Relaxed structures: In0.0625Al0.25Ga0.6875N/GaN on GaN(0001)

Each layer is strained to the substrate's lattice, and an alloy is one quasirandom cell.

A superlattice of the two layers (Al6Ga41InN48), relaxed in r2SCAN:
96
Lattice="6.364 0 0 -3.182 5.5114 0 0 0 31.0609" pbc="T T T"
N 1.593 4.591 0.643
N 0.004 1.839 0.665
N 3.182 1.84 0.665
N -1.589 4.593 0.66
Ga 1.593 0.917 1.308
Ga 4.775 0.911 1.289
Ga 0.007 3.68 1.3
Ga 3.178 3.68 1.301
N 4.775 0.868 3.235
N 1.594 0.878 3.275
N 0.012 3.717 3.261
N 3.175 3.716 3.265
Al -1.587 4.571 3.844
Ga -0.016 1.844 3.857
Ga 3.203 1.842 3.861
Al 1.592 4.594 3.878
N -1.586 4.481 5.716
N -0.125 1.867 5.792
N 3.312 1.865 5.801
N 1.59 4.636 5.799
Ga -0.005 3.67 6.45
Ga 3.191 3.675 6.437
In 1.591 0.909 6.489
Al 4.779 0.923 6.454
N 4.812 0.94 8.379
N -0.001 3.633 8.428
N 3.186 3.676 8.404
N 1.557 0.937 8.607
Ga 1.591 4.599 9.044
Al -0.019 1.843 9.083
Ga 3.205 1.844 9.085
Ga -1.589 4.573 9.098
N -0.019 1.848 10.982
N 3.189 1.847 11.038
N -1.595 4.582 11.04
N 1.588 4.595 11.004
Ga 1.579 0.924 11.635
Ga 4.775 0.918 11.661
Ga 0 3.674 11.666
Ga 3.174 3.681 11.676
N 1.585 0.88 13.597
N 4.772 0.876 13.611
N 0 3.715 13.629
N 3.176 3.717 13.635
Ga -0.001 1.837 14.226
Ga 3.177 1.836 14.22
Al -1.594 4.594 14.211
Al 1.588 4.591 14.223
N -1.593 4.593 16.108
N 1.588 4.592 16.115
N -0.002 1.836 16.172
N 3.179 1.835 16.168
Ga 1.589 0.909 16.794
Ga 4.77 0.91 16.794
Ga -0.004 3.682 16.782
Ga 3.181 3.681 16.78
N 1.589 0.915 18.747
N 4.771 0.915 18.747
N -0.002 3.677 18.74
N 3.181 3.677 18.738
Ga -0.002 1.838 19.38
Ga 3.18 1.838 19.38
Ga -1.593 4.591 19.388
Ga 1.59 4.591 19.386
N -0.001 1.838 21.337
N 3.181 1.839 21.337
N -1.592 4.592 21.343
N 1.59 4.592 21.341
Ga 1.59 0.92 21.979
Ga 4.772 0.92 21.979
Ga -0.001 3.674 21.982
Ga 3.181 3.674 21.982
N 1.591 0.92 23.935
N 4.773 0.92 23.935
N 0 3.675 23.937
N 3.182 3.675 23.937
Ga 0 1.838 24.576
Ga 3.182 1.838 24.576
Ga -1.591 4.594 24.576
Ga 1.591 4.594 24.577
N 0.001 1.838 26.531
N 3.182 1.838 26.531
N -1.591 4.595 26.531
N 1.591 4.595 26.532
Ga 1.591 0.92 27.171
Ga 4.774 0.921 27.172
Ga 0 3.675 27.17
Ga 3.183 3.675 27.169
N 1.592 0.92 29.127
N 4.774 0.922 29.127
N -0.001 3.675 29.124
N 3.185 3.674 29.123
Ga 0.002 1.839 29.768
Ga 3.182 1.839 29.767
Ga -1.59 4.594 29.765
Ga 1.592 4.592 29.757
